Relaxed crystal structures

SrTiN2 (P4/nmm), relaxed in r2SCAN+rVV10:
{"group": "P4/nmm", "origin": 2, "cell": {"a": 3.87, "c": 7.676}, "sites": [["Sr", "2c", 0.25, 0.25, 0.3382], ["Ti", "2c", 0.25, 0.25, 0.9132], ["N", "2a", 0.75, 0.25, 0], ["N", "2c", 0.25, 0.25, 0.6758]]}

CaTiN2 (P4/nmm), relaxed in r2SCAN+rVV10:
{"group": "P4/nmm", "origin": 2, "cell": {"a": 3.771, "c": 7.502}, "sites": [["Ca", "2c", 0.25, 0.25, 0.3496], ["Ti", "2c", 0.25, 0.25, 0.9075], ["N", "2a", 0.75, 0.25, 0], ["N", "2c", 0.25, 0.25, 0.6632]]}

SrHfN2 (P4/nmm), relaxed in r2SCAN+rVV10:
{"group": "P4/nmm", "origin": 2, "cell": {"a": 4.018, "c": 8.198}, "sites": [["Sr", "2c", 0.25, 0.25, 0.357], ["Hf", "2c", 0.25, 0.25, 0.9071], ["N", "2a", 0.75, 0.25, 0], ["N", "2c", 0.25, 0.25, 0.6641]]}

SrZrN2 (P4/nmm), relaxed in r2SCAN+rVV10:
{"group": "P4/nmm", "origin": 2, "cell": {"a": 4.047, "c": 8.248}, "sites": [["Sr", "2c", 0.25, 0.25, 0.3574], ["Zr", "2c", 0.25, 0.25, 0.905], ["N", "2a", 0.75, 0.25, 0], ["N", "2c", 0.25, 0.25, 0.6618]]}
